Relaxed structures: I4/mmm Hf3Te2(001) on Pnnm Pd2B(010)

6 cells of Hf3Te2(001) on 5 of Pd2B(010), with [2-10] along [10-2]; the film is strained by −4.7% and −4.8% in the plane and +3.2% along its normal. The learned potential PET-MAD placed the film on the substrate, for up to three pairs of terminations. DFT then relaxed up to 6 Å on each side of the interface, with the rest of the substrate held and the rest of the film rigid, and the same atoms of each slab alone.

The interface (25 B, 36 Hf, 50 Pd and 24 Te atoms), relaxed in r2SCAN+rVV10:
135
Lattice="-6.2736 4.7016 0 -3.1368 -9.4032 0 0 0 43.2" pbc="T T F"
Pd -7.844 -5.846 6.825
Pd -4.707 -5.846 6.825
Pd -7.844 -1.144 6.825
Pd -4.707 -1.144 6.825
Pd -1.571 -1.144 6.825
B -3.138 -9.386 7.447
B -6.275 -4.685 7.447
B -3.138 -4.685 7.447
B -6.275 0.017 7.447
B -3.138 0.017 7.447
Pd -4.707 -8.211 8.206
Pd -7.843 -3.51 8.206
Pd -4.707 -3.51 8.206
Pd -1.57 -3.51 8.206
Pd -4.707 1.192 8.206
Pd -6.274 -5.874 9.267
Pd -3.138 -5.874 9.267
Pd -6.274 -1.173 9.267
Pd -3.138 -1.173 9.267
Pd -6.274 3.529 9.267
B -4.708 -7.06 10.008
B -7.845 -2.358 10.008
B -4.708 -2.358 10.008
B -1.571 -2.358 10.008
B -4.708 2.343 10.008
Pd -3.139 -8.209 10.815
Pd -6.276 -3.507 10.815
Pd -3.139 -3.507 10.815
Pd -6.276 1.194 10.815
Pd -3.139 1.194 10.815
Pd -7.842 -5.863 11.78
Pd -4.705 -5.863 11.78
Pd -7.842 -1.161 11.78
Pd -4.705 -1.161 11.78
Pd -1.568 -1.161 11.78
B -6.274 -4.702 12.578
B -3.137 -4.702 12.578
B -6.274 0 12.578
B -3.137 0 12.578
B 0 0 12.578
Pd -4.707 -3.539 13.349
Pd -1.567 1.165 13.347
Pd -7.846 -3.538 13.352
Pd -1.569 -3.546 13.369
Pd -4.709 1.157 13.359
Pd -6.282 -5.895 14.327
Pd -3.144 -5.892 14.333
Pd -6.275 -1.195 14.328
Pd -3.14 -1.205 14.328
Pd -6.279 3.512 14.334
B -4.704 -7.048 15.095
B -4.708 -2.378 15.103
B -7.857 -2.348 15.1
B -1.569 -2.345 15.112
B -4.709 2.342 15.11
Pd -3.144 -8.198 15.949
Pd -6.301 -3.507 15.9
Pd -3.119 -3.519 15.915
Pd -6.275 1.21 15.936
Pd -3.113 1.188 15.89
Pd -7.852 -5.853 16.876
Pd -4.711 -5.913 16.914
Pd -7.825 -1.195 16.908
Pd -1.556 -1.19 16.933
Pd -4.69 -1.146 16.852
B -6.279 -4.726 17.641
B -3.115 -0.029 17.637
B -3.127 -4.764 17.67
B -6.249 -0.043 17.661
B -0.018 -0.025 17.689
Pd -4.707 -3.534 18.224
Pd -4.663 1.155 18.311
Pd -1.55 -3.638 18.439
Pd -7.856 -3.622 18.455
Pd -1.574 1.085 18.501
Te -3.402 -6.739 20.664
Te -1.852 -2.04 20.716
Te -8.067 -5.194 20.78
Te -4.98 -3.612 20.842
Te -6.533 -0.509 20.824
Te -3.427 1.085 20.768
Hf -1.041 0.303 22.118
Hf -5.742 -5.974 22.203
Hf -2.619 -4.408 22.177
Hf -7.352 -2.838 22.179
Hf -4.173 -1.263 22.22
Hf -5.77 1.871 22.168
Hf -3.408 -6.765 23.942
Hf -8.12 -5.195 23.949
Hf -1.818 -2.043 23.945
Hf -4.97 -3.619 23.976
Hf -6.55 -0.493 23.96
Hf -3.389 1.09 23.957
Hf -5.755 -5.971 25.724
Hf -2.619 -4.404 25.724
Hf -7.324 -2.836 25.724
Hf -4.187 -1.269 25.724
Hf -1.05 0.298 25.724
Hf -5.755 1.865 25.724
Te -3.405 -6.755 27.11
Te -8.11 -5.188 27.11
Te -4.973 -3.621 27.11
Te -1.836 -2.054 27.11
Te -6.542 -0.486 27.11
Te -3.405 1.081 27.11
Te -5.757 -5.971 30.217
Te -2.62 -4.404 30.217
Te -7.326 -2.837 30.217
Te -4.189 -1.269 30.217
Te -1.052 0.298 30.217
Te -5.757 1.865 30.217
Hf -3.402 -6.756 31.608
Hf -8.108 -5.188 31.608
Hf -4.971 -3.621 31.608
Hf -1.834 -2.054 31.608
Hf -6.539 -0.487 31.608
Hf -3.402 1.08 31.608
Hf -5.755 -5.972 33.365
Hf -2.618 -4.405 33.365
Hf -7.323 -2.837 33.365
Hf -4.186 -1.27 33.365
Hf -1.05 0.297 33.365
Hf -5.755 1.864 33.365
Hf -3.402 -6.755 35.1
Hf -8.107 -5.188 35.1
Hf -4.97 -3.621 35.1
Hf -1.833 -2.054 35.1
Hf -6.538 -0.486 35.1
Hf -3.402 1.081 35.1
Te -5.755 -5.972 36.483
Te -2.618 -4.405 36.483
Te -7.323 -2.837 36.483
Te -4.186 -1.27 36.483
Te -1.05 0.297 36.483
Te -5.755 1.864 36.483

The strained slab of I4/mmm Hf3Te2(001) alone (36 Hf and 24 Te atoms), relaxed in r2SCAN+rVV10:
60
Lattice="-6.2736 4.7016 0 -3.1368 -9.4032 0 0 0 28.8" pbc="T T F"
Te -3.381 -6.756 6.538
Te -8.086 -5.189 6.537
Te -4.949 -3.622 6.538
Te -1.813 -2.054 6.537
Te -6.518 -0.487 6.537
Te -3.381 1.08 6.537
Hf -5.734 -5.973 7.957
Hf -2.597 -4.405 7.957
Hf -7.302 -2.838 7.957
Hf -4.165 -1.271 7.956
Hf -1.029 0.297 7.956
Hf -5.734 1.864 7.956
Hf -3.381 -6.756 9.696
Hf -8.087 -5.188 9.696
Hf -4.95 -3.622 9.696
Hf -1.812 -2.054 9.695
Hf -6.517 -0.487 9.696
Hf -3.382 1.079 9.695
Hf -5.734 -5.972 11.46
Hf -2.597 -4.405 11.46
Hf -7.302 -2.838 11.46
Hf -4.166 -1.271 11.46
Hf -1.029 0.296 11.46
Hf -5.734 1.864 11.46
Te -3.383 -6.757 12.846
Te -8.088 -5.189 12.846
Te -4.952 -3.622 12.846
Te -1.815 -2.055 12.846
Te -6.52 -0.488 12.846
Te -3.383 1.079 12.846
Te -5.736 -5.973 15.953
Te -2.599 -4.405 15.953
Te -7.304 -2.838 15.953
Te -4.167 -1.271 15.953
Te -1.03 0.296 15.953
Te -5.736 1.863 15.953
Hf -3.381 -6.757 17.344
Hf -8.086 -5.19 17.344
Hf -4.949 -3.623 17.344
Hf -1.813 -2.056 17.344
Hf -6.518 -0.488 17.344
Hf -3.381 1.079 17.344
Hf -5.733 -5.973 19.101
Hf -2.596 -4.406 19.101
Hf -7.302 -2.839 19.101
Hf -4.165 -1.272 19.101
Hf -1.028 0.295 19.101
Hf -5.733 1.863 19.101
Hf -3.38 -6.757 20.836
Hf -8.085 -5.19 20.836
Hf -4.949 -3.622 20.836
Hf -1.812 -2.055 20.836
Hf -6.517 -0.488 20.836
Hf -3.38 1.079 20.836
Te -5.733 -5.973 22.219
Te -2.596 -4.406 22.219
Te -7.302 -2.839 22.219
Te -4.165 -1.272 22.219
Te -1.028 0.295 22.219
Te -5.733 1.863 22.219
